Relaxed structures from a DFT study of these cases, among others:
- the reaction Ga* + F* + CH4(g) → Ga(CH3)* + HF(g) at a top Ga atom (originally bonded to 6 F) on GaF3(01-12) at its sixfold site
- the reaction Ga(CH3)* + 2 F* → Ga vacancy + GaF2(CH3)(g) at a top Ga atom (originally bonded to 6 F) on GaF3(01-12) at its sixfold site
- the reaction Ga* + 3 F* → Ga vacancy + GaF3(g) at a top Ga atom (originally bonded to 6 F) on GaF3(01-12) at its sixfold site
- the reaction Ga* + 3 F* + CH4(g) → Ga vacancy + GaF2(CH3)(g) + HF(g) at a top Ga atom (originally bonded to 6 F) on GaF3(01-12) at its sixfold site
- the vacancy left by removing a top Ga atom (originally bonded to 6 F) and 3 F on GaF3(01-12) at its sixfold site
- the etch reaction GaF3(s) + CH4(g) → GaF2(CH3)(g) + HF(g) of bulk GaF3 (R-3c)
- gaseous GaF2(CH3)
- the reaction Ga* + F* + Al(CH3)3(g) → Ga(CH3)* + AlF(CH3)2(g) at a top Ga atom (originally bonded to 6 F) on GaF3(01-12) at its sixfold site

They can include metastable forms and reference structures, such as a clean host or a free molecule. Learned potentials proposed many of the starting structures, and made any amorphous part.

A slab (CF143Ga48H3), relaxed in r2SCAN+rVV10 with the first 56 atoms held:
195
Lattice="14.2072 0 0 0.9766 14.1736 0 0 0 30" pbc="T T F"
F 6.819 0.623 6
F 13.922 0.623 6
F 3.511 4.167 6.001
F 10.614 4.166 6
F 7.306 7.71 6
F 14.411 7.71 6
F 3.999 11.253 6
F 11.103 11.253 6
F 2.131 0.551 7.268
F 9.235 0.551 7.268
F 4.355 1.89 7.332
F 11.459 1.89 7.331
F 5.927 4.095 7.269
F 13.031 4.095 7.268
F 1.047 5.433 7.332
F 8.151 5.433 7.331
F 2.62 7.638 7.269
F 9.723 7.638 7.268
F 4.843 8.977 7.332
F 11.947 8.977 7.331
F 6.415 11.182 7.269
F 13.519 11.181 7.269
F 1.536 12.52 7.332
F 8.639 12.52 7.331
Ga 0.254 0.226 7.605
Ga 7.357 0.226 7.605
Ga 4.05 3.77 7.606
Ga 11.153 3.77 7.605
Ga 0.742 7.313 7.606
Ga 7.846 7.313 7.605
Ga 4.538 10.857 7.606
Ga 11.642 10.857 7.605
Ga 3.792 0.278 8.02
Ga 10.896 0.278 8.02
Ga 0.484 3.821 8.02
Ga 7.588 3.821 8.02
Ga 4.28 7.365 8.02
Ga 11.384 7.365 8.02
Ga 0.973 10.908 8.02
Ga 8.076 10.908 8.02
F 7.137 2.047 8.249
F 14.241 2.047 8.249
F 2.252 3.317 8.225
F 9.355 3.317 8.225
F 3.829 5.591 8.25
F 10.933 5.591 8.249
F 6.048 6.86 8.226
F 13.151 6.86 8.225
F 7.626 9.134 8.249
F 14.729 9.134 8.25
F 2.74 10.403 8.226
F 9.844 10.403 8.225
F 4.318 12.678 8.249
F 11.421 12.678 8.249
F 6.536 13.947 8.225
F 13.639 13.947 8.225
F 11.677 3.446 9.465
F 4.572 3.452 9.467
F 1.267 6.989 9.464
F 8.365 6.99 9.466
F 5.062 10.531 9.461
F 12.164 10.533 9.466
F 1.753 14.076 9.465
F 8.857 14.075 9.465
F 3.421 0.88 9.71
F 10.525 0.877 9.711
F 7.219 4.42 9.711
F 14.319 4.422 9.71
F 3.929 7.941 9.729
F 11.012 7.965 9.71
F 7.704 11.51 9.71
F 14.803 11.511 9.709
F 2.948 11.518 10.849
F 5.773 0.883 10.862
F 12.875 0.884 10.861
F 1.015 2.241 10.87
F 8.122 2.237 10.871
F 2.464 4.429 10.86
F 9.57 4.426 10.858
F 4.817 5.789 10.911
F 11.917 5.784 10.873
F 6.256 7.969 10.889
F 13.362 7.971 10.852
F 1.502 9.33 10.869
F 8.606 9.328 10.868
F 10.056 11.514 10.859
F 5.301 12.873 10.865
F 12.404 12.871 10.875
Ga 0.472 0.466 11.217
Ga 7.577 0.463 11.218
Ga 4.269 4.011 11.221
Ga 11.372 4.008 11.217
Ga 0.96 7.553 11.213
Ga 8.063 7.55 11.218
Ga 4.753 11.097 11.209
Ga 11.858 11.095 11.218
Ga 4.03 0.47 11.479
Ga 11.133 0.47 11.48
Ga 0.721 4.015 11.477
Ga 7.827 4.01 11.479
Ga 4.52 7.559 11.536
Ga 11.623 7.557 11.478
Ga 1.208 11.102 11.474
Ga 8.311 11.099 11.477
F 9.325 0.048 11.827
F 2.22 0.051 11.826
F 3.736 2.297 11.839
F 10.84 2.298 11.84
F 6.019 3.584 11.822
F 13.119 3.593 11.825
F 0.425 5.844 11.835
F 7.537 5.837 11.842
F 2.7 7.145 11.843
F 9.815 7.136 11.824
F 4.216 9.398 11.844
F 11.329 9.385 11.841
F 6.501 10.684 11.824
F 13.607 10.682 11.828
F 0.916 12.93 11.838
F 8.022 12.928 11.84
F 0.106 1.099 12.989
F 7.21 1.095 12.99
F 3.898 4.632 12.99
F 11.011 4.643 12.989
F 0.573 8.195 12.978
F 7.71 8.19 12.982
F 11.494 11.73 12.99
F 4.377 11.753 12.97
F 4.565 0.123 13.235
F 11.674 0.125 13.235
F 1.25 3.661 13.229
F 8.379 3.653 13.225
F 12.163 7.216 13.235
F 1.743 10.758 13.229
F 8.864 10.761 13.227
F 5.023 7.259 13.308
F 9.588 1.02 14.445
F 6.292 4.543 14.421
F 8.696 5.96 14.443
F 10.083 8.109 14.447
F 6.782 11.699 14.401
F 2.481 1.009 14.459
F 4.875 2.42 14.472
F 11.965 2.431 14.473
F 13.381 4.555 14.47
F 1.535 5.969 14.453
F 2.94 8.102 14.499
F 12.447 9.523 14.483
F 5.383 9.564 14.509
F 13.864 11.651 14.465
F 2.033 13.064 14.475
F 9.154 13.067 14.501
Ga 4.981 11.342 14.644
Ga 0.677 0.69 14.678
Ga 7.786 0.693 14.679
Ga 4.485 4.215 14.672
Ga 11.579 4.229 14.679
Ga 1.151 7.772 14.659
Ga 8.287 7.758 14.664
Ga 12.06 11.32 14.681
Ga 4.287 0.67 15.097
Ga 11.386 0.671 15.093
Ga 0.984 4.209 15.091
Ga 8.085 4.219 15.078
Ga 11.874 7.755 15.096
Ga 1.462 11.299 15.085
Ga 8.556 11.298 15.082
F 2.826 3.741 15.341
Ga 4.768 7.78 15.254
F 3.327 10.877 15.349
F 6.143 0.239 15.376
F 13.24 0.235 15.374
F 0.516 2.361 15.439
F 7.633 2.366 15.436
F 9.938 3.773 15.374
F 11.421 5.905 15.435
F 6.682 7.276 15.373
F 13.726 7.321 15.376
F 8.114 9.445 15.412
F 0.991 9.454 15.43
F 10.414 10.874 15.378
F 4.814 12.993 15.441
F 11.907 12.995 15.438
F 4.328 5.842 15.472
F 3.931 1.233 16.704
F 11.028 1.234 16.7
F 0.659 4.786 16.701
F 7.725 4.79 16.683
F 11.517 8.315 16.705
F 1.143 11.842 16.709
F 8.154 11.823 16.694
C 4.48 8.331 17.088
H 3.611 8.982 17.167
H 5.363 8.865 17.439
H 4.335 7.45 17.711
